Relaxed structures from a DFT study of an O vacancy near the interface of Al2O3 on Si(001)

They can include metastable forms and reference structures, such as a clean host or a free molecule. Learned potentials proposed many of the starting structures, and made any amorphous part.

A periodic cell (Al54H4O92Si104, charge -2), relaxed in r2SCAN:
254
Lattice="10.8885 0 0 0 10.8885 0 0.0498 0.3116 31.9149" pbc="T T T"
O 1.413 4.237 0.036
O 4.016 7.096 0.111
Si 0.204 5.293 0.537
Si 5.986 10.423 0.518
Si 8.345 2.579 0.571
Si 5.088 5.927 0.555
Si 10.673 0.443 0.707
Si 2.533 3.195 0.709
Si 3.025 8.251 0.739
Si 7.718 8.763 0.664
Si 1.357 6.959 1.817
Si 6.846 1.335 1.858
Si 9.538 4.168 1.893
Si 6.782 6.977 1.864
Si 9.476 9.7 1.903
Si 1.409 1.555 1.975
Si 4.082 4.345 1.992
Si 4.293 9.678 2.022
Si 2.824 0.162 3.245
Si 5.493 2.844 3.159
Si 8.182 5.597 3.179
Si 0.018 8.316 3.186
Si 10.872 2.86 3.336
Si 2.686 5.664 3.321
Si 8.191 0.142 3.365
Si 5.524 8.272 3.395
Si 4.137 1.545 4.61
Si 6.833 4.222 4.556
Si 9.539 6.964 4.576
Si 1.4 9.68 4.562
Si 9.546 1.507 4.703
Si 1.363 4.255 4.656
Si 4.082 6.961 4.69
Si 6.866 9.65 4.724
Si 0.058 0.133 5.969
Si 5.474 0.174 5.988
Si 2.755 2.883 5.968
Si 8.17 2.898 5.982
Si 5.473 5.568 5.954
Si 10.891 5.625 5.976
Si 2.73 8.346 5.985
Si 8.233 8.289 6.02
Si 1.402 1.508 7.334
Si 4.115 4.234 7.329
Si 9.541 4.253 7.337
Si 6.832 6.93 7.338
Si 1.383 6.975 7.344
Si 4.101 9.698 7.338
Si 9.595 9.674 7.347
Si 6.83 1.531 7.361
Si 2.751 0.154 8.695
Si 8.222 0.161 8.678
Si 0.019 2.87 8.67
Si 5.46 2.892 8.697
Si 2.76 5.602 8.671
Si 8.195 5.6 8.7
Si 0.046 8.331 8.709
Si 5.471 8.319 8.67
Si 4.102 1.52 10.04
Si 1.381 4.242 10.019
Si 4.12 6.957 10.047
Si 9.551 6.984 10.043
Si 6.856 9.68 10.025
Si 9.56 1.519 10.076
Si 6.837 4.244 10.056
Si 1.398 9.688 10.075
Si 5.52 0.196 11.349
Si 0.04 0.159 11.435
Si 2.708 2.856 11.363
Si 8.164 2.869 11.416
Si 0.031 5.622 11.362
Si 5.53 5.643 11.406
Si 2.747 8.299 11.399
Si 8.198 8.325 11.402
Si 4.136 4.209 12.627
Si 4.174 9.693 12.644
Si 9.523 4.295 12.704
Si 1.38 1.532 12.809
Si 6.829 1.508 12.821
Si 1.365 6.946 12.775
Si 6.896 6.987 12.836
Si 9.545 9.674 12.786
Si 2.809 5.531 13.962
Si 2.843 11.002 14.01
Si 5.41 2.905 14.09
Si 10.807 2.935 14.061
Si 10.861 8.281 14.15
Si 5.533 8.449 14.074
Si 8.203 0.149 14.178
Si 8.261 5.604 14.202
Si 4.141 6.986 15.218
Si 1.439 4.197 15.328
Si 1.433 9.679 15.335
Si 4.11 1.483 15.475
Si 9.444 1.636 15.537
Si 6.782 4.252 15.475
Si 6.835 9.742 15.623
Si 9.578 6.95 15.701
Si 0.473 0.613 16.413
Si 2.169 2.286 16.492
Si 5.659 5.95 16.635
Si 2.671 8.138 16.57
Si 0.536 5.808 16.735
Si 5.903 0.706 16.804
Si 7.577 2.493 16.814
Si 7.925 8.138 17.018
O 1.583 7.022 17.198
O 6.765 6.98 17.366
O 3.589 8.764 17.73
H 4.869 5.387 17.751
H 0.291 0.293 17.878
O 2.212 2.398 18.173
O 0.475 5.029 18.203
O 8.436 8.782 18.42
O 5.686 0.603 18.502
O 7.609 2.778 18.495
Al 1.161 3.616 19.23
Al 1.8 0.888 19.276
Al 7.223 1.138 19.369
Al 3.442 8.74 19.442
O 1.794 10.007 19.445
O 8.892 0.577 19.502
O 2.575 4.699 19.598
Al 1.205 6.072 19.685
O 0.475 2.022 19.762
O 7.874 5.587 19.767
O 5.274 7.716 19.807
O 5.528 4.683 19.86
Al 8.637 9.666 19.942
Al 6.242 6.286 20.011
O 2.227 7.547 20.025
Al 7.261 3.78 20.141
O 10.68 7.192 20.05
Al 4.845 0.684 20.339
O 3.146 1.31 20.372
Al 0.846 8.757 20.395
O 6.211 2.108 20.477
O 4.38 9.858 20.456
O 6.972 10.384 20.515
Al 9.881 1.585 20.585
Al 3.964 4.467 20.607
O 0.34 4.663 20.567
Al 9.076 6.631 20.585
O 10.21 9.66 20.787
O 8.819 2.968 20.943
Al 5.89 8.99 20.892
O 8.103 8.131 21.033
O 4.192 3.191 21.807
O 6.203 6.487 21.814
O 3.441 5.581 21.983
O 10.538 0.932 22.1
Al 3.052 1.821 22.09
O 6.909 4.007 22.062
Al 10.508 4.638 22.133
O 9.078 5.708 22.135
O 1.375 9.174 22.138
O 5.008 0.832 22.213
Al 5.811 2.526 22.316
O 1.692 3.085 22.366
Al 10.662 10.023 22.545
Al 4.723 6.498 22.736
O 6.142 9.167 22.698
Al 8.374 3.095 22.806
Al 8.214 8.41 22.832
Al 2.272 4.642 22.946
Al 6.662 10.928 22.949
O 7.369 1.66 22.966
O 0.806 5.645 23.063
Al 7.235 5.555 23.074
O 10 8.26 23.143
O 2.141 0.841 23.249
O 10.127 3.255 23.193
O 3.991 7.98 23.236
Al 0.551 1.96 23.322
O 8.335 10.165 23.299
Al 2.427 8.744 23.431
O 7.664 7.144 23.936
O 5.498 5.585 24.019
Al 0.043 7.007 23.969
O 5.342 2.756 24.13
O 8.035 4.333 24.232
Al 4.964 9.188 24.283
O 10.821 10.631 24.3
O 3.012 4.17 24.461
O 1.478 7.829 24.612
O 5.76 10.802 24.582
O 3.177 9.75 24.733
Al 4.762 4.248 24.782
Al 9.17 10.411 24.865
Al 2 0.406 25.013
Al 5.016 1.376 25.147
O 0.983 2.107 25.159
O 10.262 6.136 25.348
O 3.349 1.538 25.636
Al 8.871 5.044 25.569
Al 7.387 7.655 25.621
O 5.697 8.262 25.636
O 8.57 8.987 25.741
Al 2.289 3.134 25.819
O 8.545 0.557 26.195
Al 1.999 8.447 26.229
O 7.707 6.07 26.422
O 4.5 4.345 26.547
O 1.418 10.221 26.471
O 5.804 1.945 26.636
O 1.839 4.888 26.583
O 9.859 4.198 26.796
O 3.459 7.427 26.781
Al 0.27 5.733 26.922
Al 3.381 5.693 27.098
Al 7.33 1.329 27.178
O 0.79 7.509 27.197
Al 5.187 8.096 27.422
Al 8.21 9.719 27.383
O 2.715 2.853 27.723
Al 4.702 2.851 27.736
O 7.214 8.26 27.691
Al 0.389 10.83 27.786
Al 9.65 2.956 27.986
O 9.914 9.697 27.994
O 7.935 2.631 28.155
Al 7.592 6.558 28.158
O 7.043 10.859 28.239
O 10.596 1.502 28.33
O 5.628 6.511 28.261
O 4.671 9.421 28.367
O 9.418 6.862 28.515
Al 10.627 8.107 28.503
O 0.489 5.21 28.684
O 4.396 1.338 28.825
Al 1.88 4.173 28.86
O 3.297 5.25 28.873
Al 2.667 1.519 28.969
O 5.587 3.758 28.997
O 1.774 10.915 28.964
Al 5.434 10.736 29.145
O 7.94 5.202 29.28
Al 4.987 5.386 29.447
Al 7.278 3.612 29.539
Al 9.789 5.39 29.624
O 9.869 3.497 29.671
O 1.606 2.682 29.884
O 0.554 8.561 29.9
Al 10.814 2.067 30.208
Al 1.372 9.926 30.415
O 5.694 10.896 30.854
O 0.363 0.419 31.044
O 5.525 5.572 31.05
O 7.528 3.15 31.159
O 10.267 6.003 31.164
H 8.178 8.703 31.186
H 3.385 2.884 31.53
O 2.612 9.611 31.513
O 9.77 1.991 31.884

A periodic cell (Al54H4O92Si104, charge +2), relaxed in r2SCAN:
254
Lattice="10.8885 0 0 0 10.8885 0 0.0498 0.3116 31.9149" pbc="T T T"
O 1.432 4.235 0.04
O 4.027 7.094 0.113
Si 8.36 2.567 0.546
Si 0.216 5.281 0.51
Si 5.098 5.921 0.528
Si 6.004 10.405 0.49
Si 7.739 8.746 0.624
Si 10.682 0.429 0.671
Si 2.554 3.181 0.662
Si 3.031 8.249 0.716
Si 6.857 1.323 1.83
Si 1.367 6.949 1.786
Si 6.802 6.968 1.828
Si 1.431 1.541 1.931
Si 9.554 4.155 1.868
Si 9.486 9.684 1.87
Si 4.093 4.332 1.961
Si 4.31 9.667 1.998
Si 5.508 2.833 3.127
Si 8.2 5.583 3.15
Si 2.84 0.152 3.214
Si 0.03 8.307 3.154
Si 8.204 0.126 3.33
Si 0.011 2.846 3.301
Si 2.698 5.651 3.288
Si 5.545 8.256 3.365
Si 6.842 4.216 4.515
Si 9.548 6.959 4.534
Si 1.41 9.675 4.52
Si 4.146 1.543 4.571
Si 1.372 4.248 4.616
Si 4.093 6.956 4.645
Si 9.558 1.499 4.652
Si 6.874 9.645 4.683
Si 0.068 0.124 5.942
Si 2.767 2.879 5.945
Si 5.485 5.558 5.929
Si 5.485 0.166 5.963
Si 8.186 2.891 5.952
Si 0.014 5.616 5.95
Si 2.743 8.342 5.958
Si 8.244 8.284 5.995
Si 1.4 1.511 7.293
Si 6.835 1.533 7.317
Si 4.117 4.238 7.296
Si 9.543 4.255 7.299
Si 6.832 6.935 7.298
Si 1.385 6.978 7.303
Si 4.106 9.7 7.302
Si 9.596 9.679 7.31
Si 2.754 0.155 8.679
Si 8.225 0.161 8.664
Si 0.022 2.874 8.657
Si 5.47 2.894 8.68
Si 2.766 5.605 8.66
Si 8.199 5.598 8.684
Si 0.051 8.331 8.693
Si 5.476 8.323 8.659
Si 4.101 1.532 10.005
Si 9.555 1.529 10.044
Si 1.378 4.252 9.991
Si 6.836 4.251 10.028
Si 4.119 6.968 10.023
Si 9.551 6.988 10.012
Si 1.396 9.696 10.045
Si 6.853 9.693 9.999
Si 5.51 0.201 11.347
Si 0.034 0.159 11.425
Si 2.716 2.87 11.365
Si 8.171 2.886 11.418
Si 0.028 5.624 11.364
Si 5.521 5.639 11.408
Si 2.754 8.312 11.405
Si 8.205 8.337 11.403
Si 4.133 4.217 12.632
Si 4.165 9.713 12.641
Si 9.522 4.311 12.7
Si 1.367 1.543 12.778
Si 6.815 1.527 12.794
Si 1.362 6.959 12.758
Si 6.889 6.992 12.808
Si 9.547 9.69 12.772
Si 2.803 5.544 14.001
Si 2.827 11.016 14.034
Si 5.402 2.92 14.122
Si 10.806 2.949 14.085
Si 5.529 8.456 14.085
Si 8.2 0.159 14.167
Si 8.259 5.615 14.222
Si 10.865 8.293 14.171
Si 4.142 7.001 15.226
Si 1.443 4.191 15.349
Si 1.414 9.709 15.351
Si 4.1 1.485 15.487
Si 9.436 1.646 15.521
Si 6.78 4.268 15.487
Si 6.842 9.749 15.595
Si 9.588 6.955 15.693
Si 0.421 0.613 16.451
Si 2.159 2.278 16.568
Si 2.676 8.171 16.613
Si 5.649 5.962 16.667
Si 5.904 0.697 16.819
Si 0.541 5.803 16.787
Si 7.572 2.51 16.851
Si 7.947 8.158 17.029
O 1.578 7.039 17.122
O 6.781 7.009 17.278
H 4.884 5.41 17.802
O 3.617 8.744 17.763
H 0.157 0.287 17.877
O 2.225 2.383 18.217
O 0.507 5.029 18.225
O 8.462 8.798 18.403
O 5.74 0.562 18.463
O 7.593 2.748 18.497
Al 1.153 3.624 19.313
Al 1.804 0.893 19.386
Al 7.224 1.089 19.43
O 1.667 10.062 19.387
O 8.912 0.571 19.487
Al 3.663 8.537 19.484
O 2.576 4.689 19.65
O 0.467 2.034 19.777
O 7.879 5.574 19.78
Al 1.22 6.072 19.792
O 5.328 7.674 19.779
O 5.521 4.654 19.881
O 2.266 7.546 20.006
Al 8.66 9.665 19.957
Al 6.257 6.231 20.093
O 10.698 7.195 20.066
Al 7.256 3.748 20.197
O 3.164 1.271 20.442
Al 0.876 8.796 20.388
Al 4.847 0.621 20.466
O 6.189 2.064 20.493
O 4.43 9.783 20.484
O 6.987 10.361 20.469
Al 9.878 1.569 20.612
O 0.315 4.668 20.594
Al 9.088 6.624 20.618
Al 3.969 4.442 20.666
O 10.201 9.639 20.812
O 8.791 2.933 20.945
Al 5.989 8.937 20.94
O 8.068 8.125 21.035
O 4.206 3.163 21.846
O 6.183 6.497 21.853
O 3.444 5.568 22.021
O 10.554 0.918 22.107
Al 3.034 1.839 22.147
O 6.9 3.997 22.08
O 9.072 5.695 22.149
O 1.395 9.175 22.13
Al 10.511 4.643 22.183
O 5.043 0.789 22.28
Al 5.817 2.5 22.371
O 1.687 3.098 22.383
Al 10.67 10.006 22.564
O 6.203 9.162 22.731
Al 8.374 3.091 22.841
Al 4.714 6.485 22.802
Al 8.214 8.415 22.872
O 7.381 1.655 22.994
Al 2.269 4.644 23.003
Al 7.232 5.548 23.122
O 0.81 5.655 23.079
O 10.005 8.248 23.144
Al 6.692 10.921 23.053
O 10.126 3.24 23.196
O 4.009 7.993 23.237
O 2.133 0.841 23.269
O 8.372 10.172 23.329
Al 0.545 1.945 23.352
Al 2.439 8.754 23.44
Al 0.05 7.017 24
O 7.674 7.133 23.96
O 5.508 5.558 24.051
O 5.343 2.731 24.163
O 8.044 4.322 24.249
Al 4.964 9.181 24.324
O 10.853 10.62 24.312
O 3.019 4.159 24.499
O 1.491 7.834 24.621
O 5.783 10.781 24.645
O 3.194 9.759 24.732
Al 4.773 4.224 24.826
Al 9.208 10.399 24.901
Al 1.993 0.387 25.03
Al 5.007 1.351 25.185
O 0.973 2.1 25.177
O 10.272 6.127 25.363
O 3.339 1.52 25.649
Al 8.878 5.039 25.59
O 5.701 8.237 25.649
Al 7.398 7.647 25.653
Al 2.287 3.109 25.846
O 8.594 8.974 25.759
O 8.577 0.549 26.218
Al 2 8.426 26.255
O 7.711 6.055 26.438
O 1.422 10.199 26.479
O 4.513 4.332 26.58
O 1.842 4.861 26.633
O 5.805 1.925 26.66
O 9.868 4.194 26.81
O 3.462 7.412 26.788
Al 0.271 5.722 26.945
Al 3.392 5.683 27.116
Al 7.338 1.309 27.182
O 0.793 7.494 27.22
Al 5.188 8.079 27.433
Al 8.226 9.7 27.405
O 2.724 2.827 27.729
O 7.219 8.246 27.695
Al 4.709 2.835 27.757
Al 0.389 10.818 27.779
Al 9.648 2.941 27.98
O 9.927 9.683 28.029
O 7.938 2.614 28.157
Al 7.593 6.545 28.17
O 7.052 10.841 28.248
O 10.612 1.496 28.326
O 5.634 6.498 28.273
O 4.665 9.4 28.381
O 9.415 6.855 28.537
Al 10.636 8.088 28.533
O 0.485 5.199 28.71
O 4.401 1.321 28.845
Al 1.884 4.162 28.824
O 3.304 5.235 28.89
Al 2.674 1.499 28.967
O 5.592 3.734 29.02
O 1.773 10.897 28.964
Al 5.438 10.722 29.127
O 7.939 5.187 29.295
Al 4.995 5.363 29.44
Al 7.287 3.592 29.531
Al 9.781 5.373 29.619
O 9.86 3.473 29.679
O 1.62 2.674 29.89
O 0.561 8.516 29.948
Al 10.833 2.052 30.161
Al 1.378 9.904 30.396
O 5.701 10.876 30.848
O 0.359 0.402 31.029
O 5.539 5.555 31.049
O 7.516 3.137 31.167
O 10.241 5.984 31.178
H 8.209 8.677 31.158
H 3.426 2.879 31.502
O 2.605 9.636 31.535
O 9.778 1.98 31.9

A periodic cell (Al54H4O92Si104, charge +2), relaxed in r2SCAN:
254
Lattice="10.8885 0 0 0 10.8885 0 0.0498 0.3116 31.9149" pbc="T T T"
O 1.436 4.224 0.054
O 4.01 7.076 0.116
Si 8.357 2.569 0.535
Si 0.225 5.281 0.524
Si 5.088 5.908 0.525
Si 5.993 10.413 0.479
Si 7.721 8.74 0.626
Si 10.683 0.433 0.662
Si 2.549 3.166 0.696
Si 3.023 8.243 0.714
Si 6.853 1.321 1.828
Si 1.366 6.946 1.806
Si 6.786 6.958 1.835
Si 9.547 4.151 1.869
Si 9.478 9.68 1.865
Si 1.412 1.532 1.958
Si 4.089 4.323 1.979
Si 4.301 9.662 1.995
Si 5.495 2.813 3.147
Si 2.821 0.131 3.228
Si 8.182 5.568 3.159
Si 0.01 8.295 3.168
Si 8.187 0.113 3.338
Si 10.874 2.837 3.32
Si 2.688 5.639 3.311
Si 5.524 8.247 3.373
Si 6.834 4.191 4.535
Si 1.395 9.65 4.542
Si 4.131 1.511 4.592
Si 1.36 4.226 4.638
Si 9.535 6.935 4.553
Si 9.544 1.477 4.673
Si 4.086 6.937 4.669
Si 6.862 9.62 4.7
Si 0.046 0.097 5.967
Si 5.459 0.127 5.995
Si 2.745 2.846 5.971
Si 8.168 2.862 5.982
Si 5.471 5.53 5.953
Si 10.882 5.588 5.979
Si 2.723 8.314 5.985
Si 8.222 8.253 6.02
Si 1.384 1.47 7.329
Si 6.82 1.49 7.343
Si 4.108 4.197 7.321
Si 9.531 4.217 7.34
Si 1.373 6.942 7.335
Si 6.823 6.888 7.335
Si 9.582 9.637 7.338
Si 4.084 9.651 7.352
Si 2.72 0.112 8.731
Si 8.197 0.11 8.694
Si 5.452 2.848 8.711
Si 10.89 2.827 8.704
Si 2.75 5.56 8.688
Si 8.179 5.553 8.739
Si 0.029 8.292 8.727
Si 5.454 8.258 8.707
Si 4.091 1.481 10.044
Si 1.376 4.204 10.027
Si 6.836 9.626 10.038
Si 9.52 1.471 10.083
Si 6.821 4.181 10.082
Si 4.112 6.881 10.084
Si 9.544 6.945 10.061
Si 1.358 9.645 10.107
Si 5.487 0.13 11.383
Si 2.717 2.831 11.409
Si 10.9 5.563 11.402
Si 2.734 8.246 11.436
Si 8.137 2.805 11.489
Si 5.502 5.536 11.498
Si 8.183 8.285 11.462
Si 10.852 10.995 11.495
Si 9.509 4.24 12.736
Si 4.148 9.638 12.677
Si 1.328 1.52 12.777
Si 4.145 4.089 12.773
Si 1.356 6.89 12.794
Si 6.776 1.42 12.87
Si 6.9 6.897 12.861
Si 9.453 9.662 12.886
Si 2.763 10.974 13.999
Si 10.783 2.89 14.137
Si 2.802 5.487 14.062
Si 5.537 8.384 14.112
Si 10.824 8.227 14.176
Si 5.401 2.729 14.296
Si 8.235 5.487 14.294
Si 8.088 11.009 14.37
Si 4.201 6.921 15.275
Si 1.339 9.705 15.311
Si 1.429 4.151 15.399
Si 3.99 1.251 15.616
Si 9.383 1.659 15.614
Si 6.854 4.033 15.604
Si 9.594 6.892 15.7
Si 6.708 9.61 15.797
Si 0.355 0.578 16.479
Si 2.716 8.247 16.492
Si 2.112 2.218 16.613
Si 5.71 5.789 16.67
Si 0.603 5.865 16.779
O 1.672 7.118 17.105
Si 7.969 8.022 17.083
Si 4.879 10.51 17.217
Si 7.753 2.494 17.297
O 6.871 6.793 17.319
O 3.762 9.125 17.626
H 4.864 5.286 17.768
H 0.081 0.182 17.886
O 0.529 5.118 18.218
O 2.224 2.339 18.259
O 8.528 8.701 18.421
O 8.248 3.418 18.527
O 5.114 0.296 18.721
Al 1.649 0.864 19.345
Al 7.004 0.886 19.347
Al 1.085 3.635 19.279
O 1.66 10.02 19.251
O 5.416 7.707 19.425
Al 3.749 8.398 19.414
O 8.771 0.613 19.61
O 2.533 4.664 19.617
O 0.343 2.05 19.662
O 5.468 4.736 19.82
Al 1.211 6.054 19.787
O 2.304 7.51 19.843
O 7.925 5.688 19.87
Al 6.256 6.245 19.919
Al 8.648 9.65 19.946
O 10.757 7.222 20.142
Al 7.574 3.821 20.175
O 6.542 2.273 20.313
Al 0.9 8.805 20.335
O 6.877 10.156 20.267
Al 4.463 0.223 20.506
O 2.918 1.073 20.559
Al 9.819 1.627 20.625
Al 3.954 4.453 20.584
O 0.28 4.685 20.561
Al 9.151 6.663 20.72
O 4.292 9.404 20.743
O 10.232 9.677 20.739
Al 6.034 8.691 20.997
O 8.135 8.16 21.099
O 9.061 3.152 21.166
O 4.166 3.07 21.646
O 6.033 6.801 21.647
O 5.238 0.746 21.994
O 10.638 0.955 22.025
O 6.936 4.095 22.038
O 3.42 5.548 21.975
Al 2.834 1.963 22.093
Al 5.867 2.515 22.094
O 1.419 9.226 22.082
Al 10.472 4.449 22.152
O 9.103 5.702 22.238
O 1.543 3.169 22.36
Al 10.67 10.058 22.493
Al 4.668 6.527 22.71
O 6.258 9.179 22.754
O 7.389 1.699 22.91
Al 8.229 8.486 22.903
Al 8.361 3.133 22.966
Al 2.202 4.691 22.971
O 0.745 5.649 23.033
Al 6.704 10.959 22.951
Al 7.284 5.579 23.115
O 10.026 8.334 23.155
O 8.399 10.259 23.24
O 2.188 0.932 23.339
O 4.003 8.002 23.276
O 10.1 3.185 23.445
Al 2.454 8.816 23.413
Al 0.44 1.81 23.524
O 5.53 5.591 23.897
Al 0.042 7.026 23.946
O 7.67 7.167 23.939
O 5.327 2.764 23.971
O 10.786 10.847 24.227
O 7.981 4.355 24.307
Al 5.007 9.213 24.292
O 3.027 4.167 24.411
O 5.787 10.854 24.541
O 1.484 7.888 24.572
Al 4.79 4.252 24.689
O 3.241 9.814 24.708
Al 9.176 10.51 24.837
Al 2.184 0.477 25.097
Al 5.112 1.456 25.099
O 1.066 2.084 25.301
O 10.277 6.175 25.346
Al 8.9 5.074 25.594
Al 7.423 7.696 25.645
O 5.732 8.297 25.64
O 3.48 1.615 25.696
O 8.582 9.064 25.676
Al 2.344 3.194 25.844
O 8.594 0.626 26.187
Al 2.018 8.459 26.207
O 7.74 6.108 26.432
O 1.466 10.245 26.431
O 4.526 4.385 26.466
O 1.871 4.936 26.54
O 5.912 2.053 26.564
O 9.899 4.242 26.812
O 3.491 7.462 26.75
Al 0.303 5.763 26.912
Al 3.411 5.729 27.053
Al 7.385 1.39 27.175
O 0.819 7.537 27.182
Al 8.255 9.773 27.349
Al 5.208 8.129 27.41
O 2.766 2.92 27.727
Al 4.752 2.892 27.667
O 7.282 8.303 27.656
Al 0.433 10.88 27.735
O 9.963 9.739 27.949
Al 9.699 2.997 27.993
O 7.99 2.664 28.178
Al 7.637 6.602 28.163
O 7.076 10.902 28.208
O 10.645 1.539 28.329
O 5.684 6.568 28.266
O 4.699 9.443 28.369
O 9.458 6.898 28.524
Al 10.66 8.148 28.482
O 0.537 5.24 28.681
O 4.458 1.373 28.763
O 3.338 5.305 28.835
Al 2.73 1.559 28.935
O 5.621 3.799 28.947
Al 1.933 4.213 28.86
O 1.821 10.957 28.931
Al 5.473 10.771 29.102
O 7.979 5.238 29.293
Al 5.022 5.419 29.406
Al 7.301 3.651 29.522
Al 9.831 5.421 29.611
O 9.926 3.525 29.69
O 1.674 2.709 29.887
O 0.578 8.59 29.891
Al 10.88 2.086 30.161
Al 1.419 9.953 30.366
O 5.701 10.913 30.832
O 0.404 0.442 31.024
O 5.525 5.552 31.036
O 7.527 3.164 31.15
O 10.291 6.019 31.174
H 8.192 8.662 31.163
H 3.422 2.843 31.548
O 2.613 9.625 31.522
O 9.774 1.979 31.887
